Relaxed structures from a DFT study of interstitial Cu at the perfect 60° dislocation in Si (Fd-3m)

They can include metastable forms and reference structures, such as a clean host or a free molecule. Learned potentials proposed many of the starting structures, and made any amorphous part.

The defect in the dipole's cell (CuSi576), relaxed in r2SCAN:
577
Lattice="18.2425 -18.9558 -1.0481 21.6862 18.9558 0.6063 0 0 15.3992" pbc="T T T"
Si 23.87 -0.395 -0.16
Si 17.625 -2.761 -0.057
Si 26.029 0.451 -0.135
Si 19.826 -16.2 0.008
Si 22.111 -15.4 0.022
Si 15.475 -3.598 0.008
Si 22.107 -3.555 -0.023
Si 24.317 -2.738 0.001
Si 15.47 -15.434 0.055
Si 15.634 -13.084 0.129
Si 22.276 -13.032 0.072
Si 17.841 -12.252 0.085
Si 24.55 -12.267 0.115
Si 17.89 -9.891 0.106
Si 24.595 -9.872 0.113
Si 20.101 -9.085 0.084
Si 13.498 -6.839 0.144
Si 20.05 -6.72 0.054
Si 26.843 -6.643 0.133
Si 15.64 -5.952 0.086
Si 22.261 -5.923 0.056
Si 11.3 -3.18 0.142
Si 13.537 -9.159 0.171
Si 26.851 -9.068 0.175
Si 29.091 -5.737 0.202
Si 29.083 -3.277 0.164
Si 11.338 -9.897 0.337
Si 10.895 -0.931 0.331
Si 31.522 -2.609 0.365
Si 9.13 -6.147 0.477
Si 38.81 -0.426 0.516
Si 32.177 -0.287 0.455
Si 34.48 0.4 0.511
Si 6.915 -6.793 0.598
Si 9.146 -3.861 0.587
Si 34.934 2.731 0.712
Si 4.996 -2.746 0.754
Si 30.791 3.805 0.891
Si 33.019 6.75 0.873
Si 5.441 -0.41 0.968
Si 7.714 0.313 1.038
Si 1.156 0.412 0.974
Si 30.805 6.094 0.999
Si 8.403 2.623 1.135
Si 28.601 9.856 1.129
Si 28.68 2.995 1.282
Si 10.844 3.295 1.345
Si 10.843 5.749 1.301
Si 26.468 6.753 1.272
Si 13.087 9.068 1.322
Si 26.414 9.086 1.273
Si 24.307 13.064 1.343
Si 17.677 5.915 1.436
Si 24.305 5.923 1.386
Si 13.095 6.641 1.365
Si 19.89 6.71 1.43
Si 19.838 9.074 1.401
Si 15.344 9.869 1.379
Si 22.051 9.876 1.372
Si 22.099 12.236 1.394
Si 15.39 12.265 1.378
Si 17.666 13.024 1.416
Si 24.464 15.417 1.418
Si 29.12 0.739 1.492
Si 15.623 2.728 1.5
Si 22.314 2.741 1.541
Si 17.832 3.549 1.519
Si 24.468 3.572 1.474
Si 17.835 15.393 1.466
Si 20.122 16.188 1.476
Si 13.975 -0.455 1.679
Si 20.537 -0.413 1.732
Si 16.113 0.39 1.669
Si 22.716 0.398 1.739
Si 18.754 -15.402 1.941
Si 18.754 -3.567 1.885
Si 14.376 -2.807 1.927
Si 20.939 -2.761 1.878
Si 27.151 -0.317 1.881
Si 16.515 -16.238 1.961
Si 18.928 -13.041 2
Si 21.167 -12.239 1.997
Si 21.218 -9.872 2.009
Si 16.797 -9.098 2.036
Si 23.455 -9.083 2.028
Si 16.738 -6.744 2.013
Si 23.416 -6.705 1.994
Si 18.922 -5.928 1.971
Si 25.648 -5.89 2.036
Si 12.365 -3.91 2.047
Si 25.534 -3.51 1.962
Si 27.767 -2.624 2.039
Si 14.581 -12.262 2.064
Si 14.614 -9.926 2.093
Si 27.976 -9.915 2.118
Si 30.228 -6.609 2.146
Si 12.436 -6.192 2.12
Si 10.236 -9.17 2.298
Si 32.519 -5.869 2.251
Si 32.639 -3.481 2.287
Si 10.23 -6.87 2.363
Si 34.989 -2.756 2.351
Si 35.499 -0.424 2.432
Si 31.261 0.678 2.403
Si 5.869 -5.968 2.544
Si 8.129 -2.952 2.546
Si 37.771 0.379 2.451
Si 5.943 -3.641 2.647
Si 33.972 3.614 2.668
Si 10.848 -0.898 2.776
Si 31.775 2.936 2.768
Si 34.064 5.942 2.771
Si 2.199 -0.397 2.898
Si 4.485 0.407 2.936
Si 8.571 -0.669 2.958
Si 4.957 2.745 2.995
Si 29.713 6.816 2.963
Si 29.698 9.119 3.028
Si 7.303 3.469 3.062
Si 7.423 5.861 3.096
Si 27.551 6.014 3.204
Si 9.711 6.605 3.203
Si 11.964 9.912 3.229
Si 25.322 9.907 3.194
Si 25.353 12.241 3.244
Si 12.15 2.628 3.325
Si 27.658 3.686 3.28
Si 14.285 5.882 3.31
Si 16.52 6.696 3.347
Si 23.198 6.723 3.308
Si 16.482 9.077 3.312
Si 23.142 9.077 3.287
Si 18.721 9.862 3.325
Si 18.774 12.231 3.337
Si 21.016 13.029 3.329
Si 25.56 2.779 3.421
Si 14.396 3.499 3.388
Si 21.179 3.556 3.444
Si 21.011 5.915 3.359
Si 21.195 15.391 3.39
Si 23.438 16.222 3.368
Si 12.688 0.308 3.506
Si 18.994 2.749 3.465
Si 17.22 -0.421 3.636
Si 19.385 0.401 3.63
Si 23.867 -0.403 3.716
Si 22.102 -3.559 3.827
Si 17.634 -2.764 3.8
Si 26.016 0.461 3.752
Si 19.823 -16.198 3.857
Si 15.476 -15.434 3.901
Si 22.105 -15.394 3.87
Si 22.273 -13.028 3.921
Si 17.843 -12.253 3.935
Si 20.101 -9.087 3.932
Si 20.047 -6.722 3.902
Si 15.641 -5.956 3.942
Si 22.259 -5.925 3.905
Si 15.487 -3.6 3.854
Si 11.223 -2.999 3.855
Si 24.314 -2.745 3.854
Si 15.634 -13.08 3.971
Si 24.547 -12.264 3.962
Si 17.889 -9.892 3.955
Si 24.594 -9.871 3.962
Si 26.85 -9.071 4.024
Si 13.513 -6.873 4.048
Si 26.841 -6.647 3.983
Si 29.094 -5.759 4.049
Si 29.081 -3.311 4.007
Si 13.545 -9.184 4.05
Si 11.339 -9.908 4.193
Si 31.523 -2.646 4.213
Si 9.139 -6.098 4.314
Si 32.154 -0.33 4.291
Si 6.925 -6.76 4.44
Si 9.139 -3.8 4.412
Si 38.809 -0.429 4.366
Si 34.462 0.399 4.359
Si 5.021 -2.747 4.618
Si 34.938 2.732 4.563
Si 33.017 6.74 4.729
Si 1.138 0.416 4.816
Si 30.807 3.785 4.757
Si 5.543 -0.422 4.857
Si 30.802 6.08 4.854
Si 7.886 0.292 4.975
Si 8.437 2.629 4.995
Si 28.602 9.887 4.972
Si 26.429 6.845 5.093
Si 26.398 9.157 5.107
Si 10.86 3.303 5.204
Si 10.849 5.754 5.155
Si 24.296 5.94 5.233
Si 13.1 6.643 5.216
Si 13.089 9.069 5.173
Si 19.838 9.074 5.249
Si 15.346 9.867 5.23
Si 22.051 9.877 5.218
Si 22.101 12.238 5.243
Si 15.393 12.26 5.231
Si 24.313 13.06 5.191
Si 15.61 2.729 5.346
Si 28.715 2.965 5.251
Si 24.451 3.587 5.324
Si 17.673 5.913 5.285
Si 19.887 6.708 5.279
Si 17.668 13.02 5.266
Si 17.838 15.386 5.317
Si 24.48 15.415 5.274
Si 20.122 16.185 5.324
Si 22.3 2.753 5.385
Si 17.826 3.544 5.367
Si 13.841 -0.499 5.5
Si 16.006 0.38 5.502
Si 20.527 -0.414 5.578
Si 22.684 0.408 5.578
Si 18.757 -3.571 5.74
Si 20.939 -2.76 5.73
Si 27.226 -0.326 5.702
Si 16.517 -16.234 5.813
Si 18.757 -15.403 5.795
Si 21.168 -12.24 5.85
Si 23.416 -6.703 5.845
Si 18.929 -5.93 5.823
Si 12.292 -3.738 5.81
Si 25.537 -3.506 5.812
Si 14.378 -2.808 5.765
Si 18.929 -13.042 5.853
Si 14.595 -12.277 5.919
Si 21.218 -9.871 5.86
Si 16.802 -9.096 5.887
Si 23.457 -9.083 5.879
Si 16.746 -6.741 5.864
Si 12.389 -6.063 5.936
Si 25.651 -5.888 5.887
Si 27.785 -2.638 5.882
Si 14.631 -9.951 5.953
Si 27.976 -9.912 5.969
Si 30.23 -6.609 6.001
Si 10.242 -9.145 6.139
Si 32.522 -5.873 6.104
Si 32.646 -3.486 6.145
Si 10.223 -6.843 6.203
Si 34.995 -2.759 6.2
Si 35.498 -0.426 6.278
Si 37.775 0.382 6.299
Si 31.374 0.648 6.254
Si 5.885 -5.956 6.399
Si 8.191 -2.948 6.42
Si 29.084 0.887 6.374
Si 5.988 -3.626 6.511
Si 34.003 3.621 6.527
Si 31.815 2.935 6.624
Si 34.074 5.947 6.625
Si 2.179 -0.398 6.726
Si 4.445 0.416 6.744
Si 4.955 2.749 6.836
Si 29.709 6.849 6.801
Si 8.774 -0.724 6.916
Si 7.302 3.483 6.902
Si 7.421 5.87 6.942
Si 29.702 9.148 6.868
Si 27.502 6.17 7.022
Si 27.578 3.887 7.056
Si 9.71 6.61 7.052
Si 23.141 9.088 7.137
Si 11.965 9.912 7.081
Si 25.322 9.923 7.056
Si 25.363 12.256 7.101
Si 12.154 2.598 7.185
Si 25.563 2.793 7.25
Si 14.395 3.489 7.243
Si 14.284 5.875 7.164
Si 21.01 5.919 7.21
Si 16.519 6.692 7.199
Si 23.195 6.734 7.158
Si 16.481 9.073 7.164
Si 18.721 9.859 7.176
Si 18.773 12.227 7.188
Si 21.014 13.025 7.178
Si 21.189 15.386 7.238
Si 23.428 16.217 7.211
Si 18.99 2.751 7.314
Si 21.175 3.559 7.296
Si 12.755 0.284 7.43
Si 17.204 -0.417 7.454
Si 23.822 -0.396 7.533
Si 19.375 0.402 7.465
Si 25.966 0.448 7.535
Si 17.624 -2.758 7.644
Si 19.83 -16.202 7.71
Si 22.113 -15.401 7.723
Si 15.475 -3.596 7.709
Si 22.106 -3.554 7.676
Si 24.316 -2.733 7.702
Si 15.484 -15.434 7.761
Si 15.639 -13.083 7.831
Si 22.277 -13.031 7.773
Si 17.844 -12.251 7.787
Si 24.551 -12.266 7.815
Si 17.892 -9.89 7.806
Si 24.597 -9.871 7.814
Si 20.103 -9.084 7.784
Si 13.501 -6.833 7.843
Si 20.05 -6.72 7.755
Si 26.845 -6.641 7.834
Si 15.642 -5.949 7.787
Si 22.262 -5.921 7.756
Si 11.302 -3.175 7.842
Si 13.542 -9.151 7.87
Si 26.852 -9.068 7.876
Si 29.098 -5.747 7.902
Si 29.097 -3.292 7.864
Si 11.343 -9.881 8.037
Si 10.896 -0.927 8.032
Si 31.545 -2.623 8.063
Si 9.131 -6.139 8.177
Si 38.821 -0.428 8.218
Si 32.223 -0.312 8.183
Si 34.506 0.393 8.228
Si 6.916 -6.779 8.297
Si 9.148 -3.854 8.287
Si 34.953 2.728 8.421
Si 4.997 -2.747 8.454
Si 30.804 3.843 8.575
Si 33.028 6.77 8.57
Si 5.44 -0.411 8.667
Si 7.714 0.312 8.738
Si 1.164 0.408 8.674
Si 30.812 6.128 8.688
Si 29.048 0.921 8.818
Si 8.403 2.622 8.835
Si 28.597 9.873 8.826
Si 28.638 3.174 8.961
Si 10.844 3.295 9.046
Si 10.843 5.749 9.001
Si 26.419 6.855 8.976
Si 13.089 9.067 9.025
Si 26.389 9.162 8.976
Si 24.309 13.061 9.045
Si 17.677 5.917 9.137
Si 24.289 5.942 9.082
Si 13.096 6.641 9.066
Si 19.89 6.711 9.132
Si 19.839 9.075 9.102
Si 15.346 9.866 9.082
Si 22.051 9.878 9.072
Si 22.1 12.237 9.094
Si 15.393 12.26 9.086
Si 17.67 13.02 9.118
Si 24.465 15.414 9.119
Si 15.623 2.73 9.201
Si 22.301 2.752 9.235
Si 17.832 3.551 9.22
Si 24.452 3.589 9.162
Si 17.841 15.387 9.171
Si 20.127 16.186 9.177
Si 13.974 -0.453 9.382
Si 20.523 -0.41 9.43
Si 16.111 0.393 9.374
Si 22.695 0.41 9.434
Si 27.196 -0.271 9.49
Si 18.76 -15.4 9.644
Si 18.754 -3.565 9.585
Si 14.377 -2.803 9.628
Si 20.939 -2.756 9.578
Si 16.524 -16.237 9.668
Si 18.932 -13.038 9.702
Si 21.17 -12.235 9.698
Si 21.223 -9.866 9.709
Si 16.796 -9.098 9.736
Si 23.46 -9.074 9.728
Si 16.738 -6.743 9.713
Si 23.424 -6.692 9.693
Si 18.922 -5.926 9.671
Si 25.659 -5.871 9.736
Si 12.366 -3.905 9.747
Si 25.552 -3.483 9.659
Si 27.794 -2.587 9.729
Si 14.576 -12.265 9.762
Si 14.613 -9.927 9.792
Si 27.977 -9.914 9.819
Si 12.439 -6.186 9.82
Si 30.228 -6.606 9.854
Si 10.241 -9.157 9.997
Si 32.52 -5.867 9.957
Si 32.641 -3.477 10.001
Si 31.134 0.695 10.019
Si 10.234 -6.859 10.063
Si 34.993 -2.757 10.052
Si 35.519 -0.429 10.142
Si 5.868 -5.967 10.249
Si 8.129 -2.951 10.248
Si 37.784 0.379 10.152
Si 5.943 -3.64 10.349
Si 31.753 2.93 10.448
Si 33.958 3.604 10.358
Si 10.847 -0.897 10.477
Si 34.057 5.936 10.466
Si 2.202 -0.4 10.601
Si 4.487 0.406 10.638
Si 8.57 -0.669 10.659
Si 4.959 2.744 10.696
Si 29.717 6.845 10.654
Si 29.702 9.142 10.723
Si 7.303 3.469 10.762
Si 7.423 5.861 10.797
Si 27.611 3.834 10.931
Si 27.525 6.127 10.878
Si 9.711 6.605 10.903
Si 11.964 9.914 10.931
Si 25.317 9.92 10.923
Si 12.15 2.628 11.026
Si 14.287 5.882 11.012
Si 23.195 6.727 11.014
Si 16.483 9.075 11.016
Si 23.139 9.081 10.991
Si 18.724 9.86 11.028
Si 18.776 12.229 11.041
Si 25.351 12.25 10.959
Si 21.018 13.028 11.032
Si 25.56 2.82 11.101
Si 14.397 3.499 11.09
Si 21.18 3.558 11.149
Si 21.009 5.917 11.063
Si 16.522 6.695 11.05
Si 21.196 15.388 11.093
Si 23.441 16.217 11.072
Si 12.687 0.309 11.208
Si 18.994 2.75 11.167
Si 17.224 -0.419 11.339
Si 19.39 0.404 11.336
Si 23.893 -0.378 11.38
Si 26.048 0.503 11.386
Si 22.113 -3.546 11.524
Si 17.636 -2.763 11.5
Si 19.826 -16.197 11.559
Si 15.467 -15.43 11.598
Si 22.107 -15.393 11.571
Si 22.275 -13.026 11.621
Si 17.842 -12.251 11.634
Si 20.103 -9.082 11.632
Si 20.053 -6.715 11.6
Si 15.642 -5.955 11.642
Si 22.266 -5.915 11.604
Si 15.488 -3.599 11.554
Si 11.222 -2.998 11.556
Si 24.327 -2.724 11.551
Si 15.633 -13.077 11.67
Si 24.548 -12.261 11.662
Si 17.891 -9.889 11.654
Si 24.596 -9.868 11.662
Si 13.545 -9.183 11.749
Si 26.851 -9.066 11.723
Si 13.514 -6.873 11.748
Si 26.844 -6.64 11.683
Si 29.091 -5.739 11.75
Si 29.086 -3.282 11.709
Si 11.34 -9.907 11.889
Si 31.511 -2.606 11.906
Si 32.106 -0.269 11.949
Si 9.139 -6.099 12.016
Si 34.444 0.407 12.04
Si 6.926 -6.763 12.143
Si 9.139 -3.8 12.113
Si 38.814 -0.43 12.069
Si 5.021 -2.748 12.321
Si 34.929 2.732 12.257
Si 29.182 0.659 12.371
Si 30.786 3.803 12.422
Si 33.016 6.742 12.422
Si 1.141 0.417 12.517
Si 30.8 6.091 12.542
Si 5.544 -0.423 12.559
Si 7.886 0.291 12.677
Si 8.437 2.629 12.696
Si 28.605 9.884 12.678
Si 28.692 2.926 12.751
Si 26.442 6.828 12.83
Si 26.404 9.145 12.83
Si 10.859 3.303 12.904
Si 10.85 5.754 12.856
Si 24.3 5.939 12.936
Si 13.099 6.644 12.917
Si 13.089 9.071 12.875
Si 15.345 9.869 12.932
Si 22.052 9.875 12.925
Si 22.102 12.237 12.948
Si 15.391 12.263 12.935
Si 24.314 13.059 12.906
Si 15.612 2.728 13.048
Si 24.458 3.587 13.028
Si 17.674 5.91 12.988
Si 19.889 6.706 12.985
Si 19.839 9.072 12.954
Si 17.667 13.021 12.967
Si 17.836 15.387 13.019
Si 24.481 15.415 12.982
Si 20.121 16.185 13.025
Si 22.308 2.751 13.087
Si 17.829 3.542 13.071
Si 13.842 -0.501 13.201
Si 16.008 0.378 13.204
Si 20.558 -0.409 13.275
Si 22.728 0.41 13.276
Si 18.762 -3.568 13.438
Si 20.946 -2.758 13.429
Si 27.219 -0.299 13.365
Si 16.509 -16.234 13.509
Si 18.751 -15.403 13.492
Si 21.166 -12.24 13.548
Si 23.417 -6.701 13.543
Si 18.931 -5.928 13.522
Si 12.291 -3.743 13.51
Si 25.541 -3.502 13.512
Si 14.377 -2.811 13.465
Si 18.927 -13.042 13.551
Si 14.585 -12.282 13.617
Si 21.218 -9.871 13.559
Si 16.8 -9.098 13.586
Si 23.456 -9.082 13.578
Si 16.747 -6.742 13.563
Si 12.386 -6.069 13.636
Si 25.65 -5.885 13.586
Si 27.775 -2.614 13.581
Si 14.627 -9.955 13.652
Si 27.977 -9.909 13.668
Si 30.226 -6.598 13.7
Si 10.238 -9.159 13.839
Si 32.516 -5.853 13.8
Si 32.633 -3.458 13.84
Si 10.221 -6.854 13.902
Si 34.987 -2.748 13.897
Si 31.252 0.685 13.927
Si 35.483 -0.415 13.965
Si 37.764 0.381 13.994
Si 5.886 -5.961 14.103
Si 8.191 -2.951 14.121
Si 5.988 -3.631 14.212
Si 33.964 3.609 14.214
Si 31.762 2.941 14.308
Si 34.064 5.936 14.32
Si 2.177 -0.395 14.428
Si 4.445 0.418 14.446
Si 4.956 2.75 14.536
Si 29.715 6.823 14.504
Si 8.774 -0.726 14.616
Si 7.302 3.484 14.602
Si 7.421 5.871 14.641
Si 29.699 9.126 14.57
Cu 29.087 0.461 14.656
Si 27.653 3.7 14.727
Si 27.549 6.022 14.707
Si 9.71 6.613 14.751
Si 23.146 9.08 14.842
Si 11.964 9.92 14.78
Si 25.332 9.903 14.776
Si 25.368 12.241 14.812
Si 12.153 2.597 14.885
Si 14.394 3.488 14.942
Si 14.283 5.874 14.863
Si 21.016 5.913 14.913
Si 16.518 6.691 14.899
Si 23.203 6.725 14.866
Si 16.48 9.072 14.864
Si 18.72 9.859 14.877
Si 18.772 12.228 14.889
Si 21.012 13.026 14.88
Si 21.187 15.387 14.939
Si 23.425 16.223 14.913
Si 18.998 2.748 15.016
Si 25.567 2.775 14.955
Si 21.185 3.553 15
Si 12.754 0.282 15.129
Si 17.216 -0.418 15.152
Si 19.393 0.4 15.163
